Relaxed surfaces of BaTaReO7 (R-3)

Miller indices refer to the conventional cell with roughly a = 5.5 Å, c = 37.3 Å. A slab's termination, or an adsorbate's site, needn't be the most stable one. Unless it was free, the lattice is the bulk crystal's, which may come from another functional.

A (10-17) slab (6 Ba, 42 O, 6 Re and 6 Ta atoms), relaxed in r2SCAN with the first 20 atoms held:
60
Lattice="5.4152 0 0 -2.7076 16.4073 0 0 0 25.7247" pbc="T T F"
O 0 9.832 11.394
O 1.07 2.812 11.748
O -0.02 6.972 11.83
O -0.584 16.35 11.842
O -1.381 12.529 12.138
O 1.361 12.505 12.112
Ta 2.708 1.742 12.342
O 3.761 3.486 12.502
Re 0 8.529 12.561
Ba 2.708 6.01 12.718
Ba 2.708 15.063 13.007
O 4.362 1.179 13.223
Re 0 12.544 13.163
Ta 0 2.923 13.383
O 1.381 8.543 13.586
O -1.361 8.567 13.613
O 0.584 4.722 13.883
O 0.02 14.1 13.894
O 1.638 1.853 13.976
O 0 11.24 14.33
O 1.771 3.944 7.626
O 2.163 6.746 7.826
O 3.907 8.942 8.2
O 2.177 13.489 8.237
O 1.242 16.239 8.42
Re 2.527 5.232 8.514
O 4.243 4.952 8.559
O 1.184 9.527 8.662
O 1.136 0.322 8.899
Ta 2.661 14.992 9.065
Ba 0.066 2.702 9.317
Re 2.743 9.325 9.379
Ba 0.279 11.986 9.559
O -0.991 14.473 9.781
Ta -0.004 16.228 9.861
O 3.11 10.931 9.96
O 1.899 5.123 10.132
O 3.213 1.665 10.384
O 1.612 15.053 10.623
O 2.736 8.161 10.693
O 2.68 12.911 15.032
O 3.803 6.019 15.102
O 4.91 3 15.341
O -1.899 15.949 15.593
O 2.305 10.141 15.765
Ta 0.004 4.845 15.863
O 0.991 6.599 15.944
Ba -0.279 9.086 16.166
Re 2.673 11.747 16.346
Ba 2.641 1.963 16.408
Ta 2.754 6.081 16.659
O 1.572 4.343 16.826
O -1.184 11.546 17.062
Re -2.527 15.84 17.21
O 1.172 16.121 17.166
O 4.173 4.834 17.304
O 3.238 7.583 17.488
O 1.508 12.131 17.525
O -2.163 14.326 17.899
O 0.936 0.721 18.098

A (10-14) slab (6 Ba, 42 O, 6 Re and 6 Ta atoms), relaxed in r2SCAN with the first 24 atoms held:
60
Lattice="5.4152 0 0 0 13.7316 0 0 0 28.775" pbc="T T F"
O 1.361 2.554 12.075
O 4.034 2.57 12.107
O 1.381 12.079 12.493
O 4.055 12.096 12.524
O 4.831 6.341 12.792
Re 0 2.324 13.102
O 3.778 9.14 13.432
Ba 2.708 4.8 13.591
Ta 0 7.954 13.734
O 0 0.766 13.899
O 0.02 3.644 14.205
O 1.054 9.6 14.333
O 1.654 7.185 14.442
O 2.687 13.142 14.57
O 2.708 2.288 14.876
Ta 2.708 8.831 15.041
Ba 0 11.986 15.184
O 4.345 7.646 15.343
Re 2.708 0.73 15.673
O 3.291 10.444 15.983
O 1.327 4.706 16.282
O 4.068 4.69 16.251
O 1.347 0.499 16.7
O 4.089 0.483 16.668
O 3.296 13.135 7.035
O 0.947 0.448 8.152
Re 2.579 13.694 8.47
O 2.141 4.502 8.618
O 3.384 1.401 9.036
O 1.159 7.114 9.421
Ba 0.228 2.81 9.49
O 2.623 12.434 9.685
Ta 2.601 5.794 9.772
O 3.752 7.548 10.151
O 4.382 5.117 10.293
O 5.38 11.142 10.281
O 0.016 0.265 10.882
Ta 5.353 6.797 10.851
Ba 2.686 9.911 11.062
O 1.578 5.428 11.288
Re 0.001 12.378 11.5
O 0.552 8.383 11.839
O 2.155 8.402 16.936
Re 2.707 4.407 17.275
O 1.129 11.357 17.487
Ba 0.021 6.874 17.713
O 2.692 2.788 17.893
Ta 2.77 9.989 17.924
O 2.743 5.644 18.494
O 3.741 11.669 18.482
O 4.37 9.237 18.624
Ta 0.107 10.992 19.003
O 0.085 4.351 19.09
Ba 2.48 0.244 19.285
O 1.549 9.672 19.354
O 4.738 1.653 19.739
O 0.567 12.283 20.157
Re 0.129 3.091 20.305
O 1.761 2.606 20.623
O 4.827 3.65 21.74

A (01-12) slab (6 Ba, 42 O, 6 Re and 6 Ta atoms), relaxed in r2SCAN with the first 20 atoms held:
60
Lattice="5.4152 0 0 0 12.6188 0 0 0 28.867" pbc="T T F"
O 0.584 12.52 12.444
Ba 2.708 1.586 12.864
O 5.395 2.859 13.17
O 1.327 6.858 13.414
O 4.068 6.867 13.38
O 2.708 4.32 13.564
O 1.654 9.934 13.676
Ta 0 10.98 13.653
Re 2.708 6.015 13.997
O 3.778 12.068 14.212
O 4.345 9.684 14.655
Re 0 3.118 14.87
Ta 2.708 10.772 15.214
O 1.054 11.817 15.191
O 0 4.813 15.303
O 1.381 2.275 15.453
O 4.055 2.266 15.487
O 2.728 6.274 15.697
Ba 0 7.547 16.003
O 2.124 9.232 16.424
O 0.389 7.652 7.327
O 3.283 0.925 7.958
O 2.377 4.183 8.503
Ba 5.229 2.626 8.567
Re 4.997 7.168 8.743
O 3.386 7.789 8.739
O 4.973 5.414 8.839
O 4.33 11.151 9.276
Ta 2.879 12.466 9.349
O 1.107 0.669 9.769
O 1.716 10.887 10.097
Re 2.513 4.37 10.223
O 0.354 7.829 10.155
O 3.894 0.55 10.745
Ta 0.122 11.766 10.656
O 3.833 3.388 10.758
O 2.641 5.991 10.816
O 1.113 3.607 10.86
Ba 2.68 8.701 11.35
O 4.878 10.333 11.882
O 3.245 11.418 16.985
Ba 0.027 0.431 17.517
O 1.595 5.525 18.007
O 0.067 3.142 18.051
O 4.29 5.744 18.109
O 4.229 8.582 18.122
Ta 2.585 9.985 18.211
Re 0.195 4.763 18.644
O 2.354 1.304 18.712
O 0.992 10.864 18.77
O 1.6 8.464 19.098
Ta 5.243 9.286 19.518
O 3.793 10.6 19.591
O 3.15 3.719 20.028
O 4.737 1.344 20.128
Re 3.126 1.965 20.124
Ba 2.894 6.507 20.3
O 0.331 4.95 20.364
O 4.84 8.208 20.909
O 2.319 1.481 21.54

A (1 0 -1 10) slab (8 Ba, 56 O, 8 Re and 8 Ta atoms), relaxed in r2SCAN with the first 40 atoms held:
80
Lattice="5.4152 0 0 0 19.8452 0 0 0 29.9983" pbc="T T F"
Re 2.708 1.879 12.167
O 3.778 15.954 12.374
O 2.728 7.599 12.498
Ba 0 19.272 12.765
O 4.831 13.146 12.971
O 1.054 16.75 12.997
Ta 0 15.005 13.146
O 1.347 2.102 13.195
O 4.089 2.074 13.174
O 2.708 4.86 13.431
O 0 6.651 13.678
O 1.361 9.409 13.914
O 4.034 9.437 13.936
Ta 2.708 16.351 13.963
O 1.654 14.606 14.113
O 3.291 18.21 14.139
Ba 2.708 12.084 14.344
O 5.395 3.912 14.611
O 4.345 15.403 14.736
Re 0 9.632 14.942
Re 0 5.574 15.056
O 1.07 19.648 15.263
O 0.02 11.293 15.387
Ba 2.708 3.121 15.654
O 3.761 0.599 15.886
O 2.124 16.84 15.86
Ta 2.708 18.7 16.035
O 1.381 5.769 16.063
O 4.055 5.796 16.085
O 0 8.554 16.32
O 2.708 10.345 16.567
O 1.327 13.131 16.825
O 4.068 13.103 16.803
Ta 0 0.2 16.852
O 0.584 2.059 17.028
O 4.362 18.3 17.002
Ba 0 15.778 17.233
O 2.687 7.606 17.5
O 1.638 19.097 17.625
Re 2.708 13.326 17.831
O 5.36 18.832 7.319
O 4.843 16.429 8.724
Re 0.262 17.96 8.74
O 1.958 17.595 8.857
O 1.275 12.396 9.645
O 2.191 9.626 9.999
O 3.876 12.929 9.997
Ba 2.754 15.279 9.954
O 5.2 18.87 10.139
Ta 2.677 11.263 10.514
O 2.713 2.992 10.868
O 1.399 5.768 11.007
O 4.19 5.769 11.085
Ta 0.017 12.64 11.068
O 0.521 14.552 11.242
O 4.439 10.9 11.313
Ba 0.168 8.34 11.512
O 2.663 0.217 11.623
Re 2.767 5.928 12.029
O 1.622 11.644 12.022
O 3.793 3.561 17.977
Re 2.649 9.277 17.969
O 2.752 14.988 18.376
Ba 5.247 6.866 18.487
O 0.977 4.306 18.685
O 4.894 0.653 18.756
Ta 5.398 2.565 18.93
O 1.226 9.436 18.914
O 4.016 9.437 18.991
O 2.702 12.214 19.13
Ta 2.738 3.942 19.485
O 0.215 16.181 19.859
O 1.539 2.276 20.001
O 3.224 5.579 20
Ba 2.661 19.772 20.044
O 4.14 2.809 20.354
O 3.457 17.455 21.142
Re 5.153 17.09 21.259
O 0.573 18.621 21.274
O 0.055 16.218 22.68

A (0001) slab (2 Ba, 14 O, 2 Re and 2 Ta atoms), relaxed in r2SCAN with the first 8 atoms held:
20
Lattice="5.4152 0 0 -2.7076 4.6897 0 0 0 28.9344" pbc="T T F"
O 1.638 0.271 13.367
O 4.362 1.283 13.367
O 2.124 3.136 13.367
Ta 2.708 1.563 14.375
Ta 0 0 14.56
O 3.761 0.281 15.567
O 1.07 1.292 15.567
O 3.291 3.117 15.567
O 0 0 7.535
Re 0 0 9.23
O 3.791 0.041 9.854
O 0.848 1.386 9.854
O 3.484 3.263 9.854
Ba 0 3.126 11.654
Ba 0 3.126 17.28
O 1.86 0.178 19.08
O 4.331 1.522 19.08
O 1.931 2.99 19.08
Re 2.708 1.563 19.705
O 2.708 1.563 21.399

A (11-20) slab (8 Ba, 56 O, 8 Re and 8 Ta atoms), relaxed in r2SCAN with the first 32 atoms held:
80
Lattice="9.3795 0 0 3.1265 12.2253 0 0 0 26.6848" pbc="T T F"
O 3.136 11.125 11.405
Ta 1.563 0.092 11.989
Ba 4.69 2.836 11.989
O 9.399 4.145 11.968
Re 7.816 4.818 11.989
O 4.69 5.658 11.989
O 7.816 6.567 11.989
Re 4.69 7.408 11.989
O 3.107 8.08 12.009
Ba 7.816 9.389 11.989
Ta 10.943 12.133 11.989
O 9.37 1.1 12.572
O 6.534 1.1 13.042
O 2.855 1.1 13.059
O 2.317 4.145 13.336
O 5.499 8.08 13.349
O 10.153 8.08 13.315
O 7.042 4.145 13.37
O 4.961 11.125 13.626
O 10.662 11.125 13.643
O 7.826 11.125 14.112
Ta 6.253 0.092 14.696
Ba 9.379 2.836 14.696
O 4.709 4.145 14.676
Re 3.126 4.818 14.696
O 9.379 5.658 14.696
O 3.126 6.567 14.696
Re 9.379 7.408 14.696
O 7.797 8.08 14.717
Ba 3.126 9.389 14.696
Ta 6.253 12.133 14.696
O 4.68 1.1 15.28
O 10.387 7.621 7.569
O 2.115 4.245 7.712
O 10.444 11.205 8.198
O 7.693 7.503 8.341
O 5.025 11.037 8.303
O 4.8 4.377 8.536
Re 9.292 7.188 8.827
Re 3.2 4.806 8.933
O 4.618 0.796 9.12
O 3.107 6.526 9.196
Ba 2.913 9.436 9.16
O 9.421 5.492 9.277
O 7.801 10.527 9.385
Ta 6.258 11.7 9.415
Ta 9.302 11.836 9.411
Ba 9.583 2.848 9.572
O 9.709 8.198 10.183
O 1.967 0.963 10.304
O 7.352 0.956 10.352
O 2.731 3.916 10.371
O 7.013 4.139 10.615
O 5.477 8.024 10.584
O 9.74 10.903 11.075
O 5.888 10.958 11.143
O 1.928 1.267 15.542
O 7.456 1.322 15.61
O 2.34 4.202 16.101
O 10.182 8.087 16.07
O 5.085 8.309 16.314
O 9.843 11.269 16.332
O 5.849 11.262 16.381
O 7.486 4.027 16.502
Ba 7.613 9.377 17.113
Ta 7.894 0.389 17.274
Ta 1.559 0.526 17.27
O 9.394 1.699 17.3
O 7.775 6.733 17.408
Ba 4.903 2.789 17.525
O 4.709 5.7 17.489
O 3.198 11.429 17.565
Re 4.616 7.419 17.751
Re 7.904 5.037 17.858
O 3.016 7.849 18.148
O 9.503 4.722 18.344
O 2.791 1.188 18.382
O 6.751 1.02 18.487
O 5.702 7.98 18.973
O 6.809 4.604 19.116

A (2-1-13) slab (8 Ba, 56 O, 8 Re and 8 Ta atoms), relaxed in r2SCAN with the first 35 atoms held:
80
Lattice="9.3795 0 0 -1.5632 12.5216 0 0 0 27.6331" pbc="T T F"
Ba 7.816 8.581 11.609
O 1.844 0.131 11.786
O 7.545 0.134 11.802
O 3.107 7.308 11.912
Re 4.69 6.647 12.037
O 7.816 5.826 12.219
O 4.69 4.939 12.416
Re 7.816 4.118 12.597
O 0.02 3.457 12.723
O 1.283 10.634 12.848
O 4.961 10.631 12.832
Ba 4.69 2.184 13.026
O 0.774 7.591 13.187
O 5.499 7.598 13.22
O 7.826 10.736 13.307
Ta 0 12.026 13.619
Ta 6.253 11.846 13.659
O -0.01 0.615 13.971
O 2.317 3.753 14.058
O 7.042 3.76 14.091
Ba 3.126 9.167 14.252
O 2.855 0.72 14.446
O 6.534 0.716 14.43
O 7.797 7.894 14.555
Re 0 7.232 14.681
O 3.126 6.412 14.863
O 0 5.524 15.059
Re 3.126 4.704 15.241
O 4.709 4.043 15.366
O 0.271 11.216 15.476
O 5.972 11.22 15.492
Ba 0 2.769 15.669
O 5.463 8.176 15.831
O 0.809 8.183 15.864
O 3.136 11.321 15.95
O 0.66 5.831 7.516
O 7.339 5.846 8.183
O 1.915 2.814 8.501
Re -0.462 5.74 8.807
O 4.634 3.272 9.041
Re 3.041 3.628 9.527
O 2.795 5.362 9.541
Ba 2.36 8.091 9.5
O -0.276 4.259 9.7
O -0.126 7.14 9.838
O 0.666 10.242 9.936
O 5.721 10.555 9.85
O 5.49 6.991 10.542
Ba 0.092 1.702 10.696
O 4.669 0.019 10.792
O 3.156 10.027 10.994
O 2.753 2.953 11.108
Ta 1.613 11.254 11.105
Ta 4.699 11.351 11.061
O 7.006 3.163 11.397
Ta 6.226 0.054 16.304
Ta 1.556 12.42 16.348
O 2.311 4.417 16.726
O 4.67 1.143 16.752
O 1.969 1.472 16.803
O 7.361 1.583 16.853
O 7.721 4.466 17.166
O 3.105 8.436 17.214
Re 4.694 7.806 17.341
Ba 7.638 10.006 17.349
O 4.645 6.085 17.621
O 7.859 7.268 17.718
O 5.381 11.928 17.972
O 0.97 11.921 18.071
O 0.026 2.26 18.379
Re 7.941 5.655 18.413
Ba 4.86 3.322 18.566
O 5.548 8.675 18.571
Ta 7.894 1.031 18.657
Ta 1.562 1.078 18.653
O 0.081 5.453 19.152
O -1.522 12.407 19.217
O 2.767 1.98 19.61
O 6.683 5.38 19.567
O 6.739 1.871 19.72

A (2-1-13) slab (12 Ba, 84 O, 12 Re and 12 Ta atoms), relaxed in r2SCAN with the first 35 atoms held:
120
Lattice="9.3795 0 0 -1.5632 12.5216 0 0 0 32.9203" pbc="T T F"
Ba 3.126 9.167 14.252
O 2.855 0.72 14.446
O 6.534 0.716 14.43
O 7.797 7.894 14.555
Re 0 7.232 14.681
O 3.126 6.412 14.863
O 0 5.524 15.059
Re 3.126 4.704 15.241
O 4.709 4.043 15.366
O 0.271 11.216 15.476
O 5.972 11.22 15.492
Ba 0 2.769 15.669
O 5.463 8.176 15.831
O 0.809 8.183 15.864
O 3.136 11.321 15.95
Ta 6.253 0.09 16.263
Ta 1.563 12.431 16.303
O 4.68 1.2 16.615
O 2.353 4.346 16.735
O 7.007 4.338 16.702
Ba 7.816 9.752 16.896
O 1.844 1.302 17.074
O 7.545 1.305 17.09
O 3.107 8.479 17.199
Re 4.69 7.818 17.324
O 7.816 6.997 17.506
O 4.69 6.11 17.703
Re 7.816 5.289 17.884
O 0.02 4.628 18.01
O 1.283 11.805 18.135
O 4.961 11.802 18.119
Ba 4.69 3.355 18.313
O 0.774 8.762 18.474
O 5.499 8.769 18.507
O 7.826 11.907 18.594
O 0.736 6.048 7.612
O 7.312 6.072 7.8
O 4.305 3.093 8.1
Re -0.619 5.814 8.656
O 1.699 2.417 8.937
Re 3.131 3.34 9.307
O 8.77 4.234 9.366
O 2.76 5.035 9.446
Ba 2.209 7.782 9.574
O -0.392 7.049 9.897
O 0.709 9.988 10.043
O 5.819 10.135 10.141
O 5.227 6.705 10.31
Ba -0.07 1.517 10.716
O 3.144 12.147 10.662
O 3.717 2.767 10.831
Ta 1.623 11.049 11.187
Ta 4.695 11.013 11.211
O 6.932 3.107 11.291
O 3.148 9.723 11.339
Ba 7.661 8.651 11.706
O 0.363 12.497 11.729
O 7.383 0.004 11.815
Re 4.64 6.428 11.905
O 2.939 6.715 11.861
O 7.572 5.859 12.085
O 0.028 3.67 12.309
Re 7.748 4.158 12.4
O 4.96 4.824 12.488
O 5.348 7.635 12.918
O 5.093 10.461 13.014
O 1.264 10.561 13.015
O 0.714 7.57 13.133
Ba 4.724 2.21 13.252
O 7.846 10.747 13.347
Ta 6.276 11.893 13.727
Ta 0.022 11.99 13.687
O 0.003 0.675 13.802
O 7.2 3.706 13.966
O 2.348 3.765 14.006
Ta 7.835 0.501 18.996
Ta 1.555 0.653 18.977
O -0.012 1.791 19.264
O 6.996 4.972 19.363
O 2.942 1.821 19.647
O 6.482 1.828 19.654
O 2.769 4.849 19.663
Ba 3.242 10.317 19.7
Re 0.062 8.453 20.024
O 7.893 9.212 20.048
O -0.063 6.732 20.205
O 3.372 7.554 20.182
O 5.988 12.335 20.74
O 0.227 12.384 20.74
Re 3.273 5.968 20.89
Ba 0.034 4.141 21.043
O 1.089 9.174 21.207
O 3.138 12.477 21.172
Ta 6.215 1.224 21.535
O 4.797 5.43 21.492
Ta 3.134 1.079 21.577
O 4.704 9.764 21.907
O 4.687 2.298 22.013
O 1.999 2.664 22.059
O 7.406 2.728 22.066
O 2.096 5.877 22.14
O 7.953 5.781 22.59
Ba 7.325 11.136 22.808
O 6.921 0.57 23.221
O 7.824 8.534 23.245
O 2.571 0.574 23.309
O 4.231 7.468 23.549
Re 4.28 9.203 23.516
O 0.04 3.415 23.659
Ta 1.569 2.2 23.897
Ta 7.898 2.202 23.88
Re 7.961 6.914 23.901
O 2.762 9.826 23.964
Ba 4.796 4.523 24.158
O 0.024 1.013 24.41
O 5.516 9.842 24.547
O 0.03 6.781 24.781
O 2.721 3.08 24.938
O 6.617 6.511 24.919
O 6.754 3.025 24.974

A (01-15) slab (6 Ba, 42 O, 6 Re and 6 Ta atoms), relaxed in r2SCAN with the first 28 atoms held:
60
Lattice="5.4152 0 0 2.7076 14.5104 0 0 0 29.4604" pbc="T T F"
O 4.831 8.536 12.154
O 1.327 4.698 12.504
O 4.068 4.717 12.474
Re 5.415 0.691 12.716
Re 2.708 3.715 12.794
O 4.089 14.218 13.005
O 6.762 14.199 13.035
O 5.999 10.38 13.355
O 5.415 2.165 13.658
O 1.654 7.538 13.716
Ta 5.415 8.538 14.022
Ba 2.708 11.848 14.282
O 2.728 3.429 14.49
O 4.345 6.993 14.568
O 3.778 9.397 14.893
O 5.395 12.961 14.971
Ba 5.415 4.542 15.178
Ta 2.708 7.852 15.439
O 6.469 8.852 15.745
O 2.708 14.225 15.802
O 2.124 6.01 16.105
O 1.361 2.191 16.426
O 4.034 2.172 16.455
Re 5.415 1.189 16.745
Re 5.415 12.675 16.667
O 4.055 11.672 16.986
O 6.796 11.691 16.956
O 3.291 7.853 17.306
O 5.298 5.214 7.467
Re 5.085 5.04 9.149
O 3.328 12.782 9.427
O 3.377 5.107 9.535
O 5.753 3.545 9.654
O 4.332 10.094 9.919
O 5.825 6.389 9.994
Ta 2.893 11.328 10.4
Ba 5.311 14.226 10.49
O 7.139 9.576 10.634
O 5.4 0.961 11.008
O 6.519 11.967 11.021
Ba 2.697 7.093 11.197
Ta 5.545 10.245 11.418
O 2.711 2.219 11.888
O 3.893 11.559 11.951
O 4.23 4.831 17.51
O 5.412 14.171 17.572
Ta 2.578 6.144 18.042
Ba 5.426 9.297 18.263
O 1.604 4.423 18.439
O 5.43 0.919 18.452
O 6.399 6.813 18.827
Ba 2.811 2.164 18.971
Ta 5.23 5.062 19.061
O 3.791 6.296 19.541
O 2.298 10.001 19.467
O 7.785 12.845 19.806
O 4.746 11.283 19.925
O 4.795 3.608 20.034
Re 3.038 11.35 20.312
O 2.825 11.176 21.994

A (11-23) slab (8 Ba, 56 O, 8 Re and 8 Ta atoms), relaxed in r2SCAN with the first 32 atoms held:
80
Lattice="9.3795 0 0 -1.5632 12.5216 0 0 0 28.2198" pbc="T T F"
O 3.107 6.128 11.912
O 3.136 9.232 11.98
Ba 7.816 7.41 12.175
O 2.317 1.999 12.356
O 7.042 1.992 12.389
Ta 1.563 10.089 12.768
Ta 4.69 10.27 12.808
O 0.774 5.846 13.187
O 5.499 5.838 13.22
Ba 0 0.427 13.401
O 3.117 11.127 13.596
O 4.709 1.709 13.665
Re 3.126 2.362 13.83
O 0 3.182 14.012
O 4.961 8.752 14.149
O 0.281 11.026 14.055
O 5.982 11.022 14.071
O 3.126 4.07 14.208
O 1.283 8.748 14.165
Re 0 4.89 14.39
O 7.797 5.543 14.555
O 7.826 8.646 14.624
Ba 3.126 6.825 14.818
O 2.353 1.406 15.033
O 7.007 1.414 15
Ta 6.253 9.504 15.412
Ta 0 9.684 15.452
O 5.463 5.26 15.831
O 0.809 5.253 15.864
Ba 3.126 12.363 16.045
O 7.807 10.542 16.24
O 0.02 1.124 16.308
O -0.428 6.189 7.314
O 2.126 6.01 8.516
Re 0.406 5.715 8.723
O 1.122 10.049 8.872
O 5.102 10.041 8.884
O 0.042 4.068 9.078
Ba 3.132 8.313 9.444
O 6.831 2.429 9.734
O 7.797 9.168 9.847
O -0.092 6.707 10.053
Ta 6.299 10.347 10.177
Ta -0.048 10.367 10.182
O 7.808 11.641 10.237
O 5.446 6.301 10.448
Ba 4.828 0.968 11.049
O -0.001 2.128 11.059
Re 7.823 2.852 11.096
O 1.132 11.47 11.404
O 5.115 11.546 11.402
O 4.604 3.732 11.456
O 7.802 4.543 11.521
O 0.367 9.091 11.598
O 5.852 9.15 11.625
Re 4.682 5.451 11.744
Re 7.824 1.801 16.476
O 5.09 10.623 16.595
O 1.196 10.683 16.622
O 4.704 2.709 16.699
O 7.902 3.52 16.764
O 5.827 8.228 16.817
O 0.431 8.304 16.816
Re 4.683 4.4 17.124
O 3.128 5.124 17.161
Ba 7.677 6.284 17.171
O 7.06 0.951 17.772
O 3.135 8.133 17.983
Ta 1.611 9.406 18.038
Ta 4.644 9.427 18.043
O 3.219 0.545 18.167
O 3.146 10.606 18.373
O 5.674 4.823 18.486
Ba 7.811 11.461 18.776
O 3.085 3.185 19.141
O 0.441 9.724 19.347
O 5.841 9.733 19.336
Re 2.721 1.538 19.497
O 1.001 1.242 19.703
O 3.554 1.063 20.906

A (11-26) slab (10 Ba, 70 O, 10 Re and 10 Ta atoms), relaxed in r2SCAN with the first 44 atoms held:
100
Lattice="9.3795 0 0 3.1265 13.371 0 0 0 29.7843" pbc="T T F"
O 9.379 2.98 12.232
Ta 10.943 9.997 12.379
Ta 4.69 10.166 12.454
O 3.126 3.811 12.601
O 2.353 1.037 12.882
O 7.007 1.051 12.851
Re 9.379 4.58 12.941
O 7.797 5.187 13.232
O 3.117 10.85 13.396
O 4.961 8.412 13.468
O 10.662 8.406 13.483
Ba 7.816 12.674 13.565
Ba 3.126 6.391 13.743
O 5.982 10.654 13.84
O 9.66 10.66 13.825
O 7.826 8.215 13.913
O 9.399 0.508 14.077
Re 7.816 1.115 14.368
O 5.463 4.658 14.426
O 10.189 4.644 14.457
O 4.69 1.884 14.708
Ta 6.253 8.9 14.855
Ta 9.379 9.069 14.93
O 7.816 2.715 15.076
O 5.444 13.326 15.327
Re 4.69 3.483 15.417
O 10.169 13.312 15.358
O 3.107 4.09 15.708
O 9.651 7.316 15.944
O 7.807 9.754 15.871
O 5.972 7.309 15.959
Ba 3.126 11.578 16.041
Ba 7.816 5.295 16.219
O 4.97 9.564 16.301
O 10.671 9.557 16.316
O 3.136 7.119 16.388
O 7.836 12.783 16.552
Re 3.126 0.019 16.843
O 5.499 3.547 16.933
O 10.153 3.561 16.902
O 9.379 0.787 17.184
Ta 10.943 7.804 17.33
Ta 4.69 7.973 17.405
O 3.126 1.618 17.552
O 6.97 3.608 7.789
O 9.774 3.483 7.977
O 3.494 6.129 8.372
O 5.339 11.907 8.764
Re 8.325 3.561 8.864
O 9.905 12.547 8.872
Ba 5.487 1.455 8.979
O 7.871 10.376 9.196
O 6.041 6.49 9.51
O 4.715 3.953 9.697
Re 4.507 5.695 9.667
O 8.048 2.065 9.758
O 8.341 4.927 9.925
Ta 6.292 11.161 10.034
Ta 9.294 11.364 10.091
O 2.194 2.186 10.383
O 7.789 12.311 10.829
O 5.85 9.487 10.943
O 9.717 9.535 10.93
Ba 0.057 0.218 11.218
O 3.807 6.2 11.161
Ba 7.867 7.594 11.167
O 4.69 1.685 11.539
O 3.129 9.364 11.474
O 10.584 11.812 11.515
O 5.133 11.842 11.55
Re 3.079 2.237 11.864
O 10.176 5.737 11.934
Re 9.427 2.361 17.92
O 5.456 12.232 17.85
O 7.816 2.913 18.245
O 10.499 6.127 18.234
O 5.048 6.157 18.269
O 3.124 8.605 18.31
Ba 3.07 4.381 18.566
Ba 7.766 10.375 18.618
O 11.826 11.77 18.623
O 9.783 8.483 18.841
O 5.915 8.434 18.855
O 7.844 5.658 18.955
O 0.932 2.413 19.401
Ta 6.338 6.605 19.693
Ta 9.34 6.808 19.75
O 7.292 13.043 19.859
O 4.458 2.534 20.026
O 7.791 0.645 20.088
Re 11.125 12.274 20.118
O 9.591 11.479 20.275
O 7.762 7.593 20.588
Ba 7.019 3.144 20.805
Re 4.18 1.038 20.921
O 5.728 5.422 20.912
O 10.293 6.062 21.02
O 12.138 11.84 21.412
O 2.732 1.116 21.807
O 5.536 0.991 21.995

A (2-1-13) slab (8 Ba, 56 O, 8 Re and 8 Ta atoms), relaxed in r2SCAN with the first 36 atoms held:
80
Lattice="9.3795 0 0 -1.5632 12.5216 0 0 0 28.18" pbc="T T F"
O 4.709 5.213 11.852
O 0.271 12.387 11.961
O 5.972 12.391 11.977
Ba 0 3.94 12.155
O 5.463 9.347 12.316
O 0.809 9.354 12.349
O 3.136 12.492 12.436
Ta 6.253 1.261 12.748
Ta 3.126 1.081 12.788
O 4.68 2.371 13.1
O 2.353 5.516 13.22
O 7.007 5.509 13.187
Ba 7.816 10.923 13.382
O 1.844 2.473 13.559
O 7.545 2.476 13.575
O 3.107 9.65 13.684
Re 4.69 8.989 13.81
O 7.816 8.168 13.992
O 4.69 7.281 14.188
Re 7.816 6.46 14.37
O 0.02 5.799 14.496
O 2.846 0.455 14.621
O 6.524 0.451 14.605
Ba 4.69 4.526 14.798
O 0.774 9.932 14.96
O 5.499 9.94 14.993
O 0.01 0.556 15.08
Ta 7.816 1.666 15.432
Ta 1.563 1.847 15.392
O -0.01 2.957 15.744
O 2.317 6.095 15.831
O 7.042 6.102 15.864
Ba 3.126 11.509 16.025
O 2.855 3.062 16.219
O 6.534 3.058 16.203
O 7.797 10.236 16.328
O 8.714 4.317 7.441
O 5.962 4.717 8.038
O 7.884 6.821 8.355
Re 7.617 5.137 8.459
O 1.214 12.373 9.116
O 5.036 12.206 9.184
O 1.147 8.859 9.66
O -0.021 1.777 9.894
Ba 4.71 3.338 9.879
O 7.813 4.6 10.112
O 7.846 11.793 10.135
Ta 7.872 0.437 10.201
Ta 1.523 0.552 10.183
Ba 3.073 10.689 10.333
O 2.434 4.999 10.42
O 7.955 8.744 10.865
O 6.619 1.935 10.966
O 2.726 1.956 11.019
Re 0.229 8.371 11.053
O 0.439 6.672 11.448
O 3.242 7.614 11.402
Re 3.122 5.918 11.726
Re 0.005 9.531 16.454
O 2.688 8.777 16.732
O -0.115 7.835 16.778
Re 2.898 7.078 17.127
O 1.963 0.971 17.161
O 7.45 0.992 17.214
O 4.551 6.705 17.315
Ba 0.053 4.76 17.847
O 0.692 10.45 17.76
Ta 3.167 2.375 17.997
Ta 6.197 2.491 17.979
O 4.66 3.656 18.045
O 4.693 10.849 18.068
O 4.711 1.151 18.286
Ba 7.795 12.111 18.301
O 1.98 6.59 18.52
O 7.47 3.243 18.996
O 1.912 3.076 19.064
Re 4.888 10.312 19.721
O 4.622 8.628 19.825
O 6.544 10.732 20.142
O 3.792 11.132 20.739
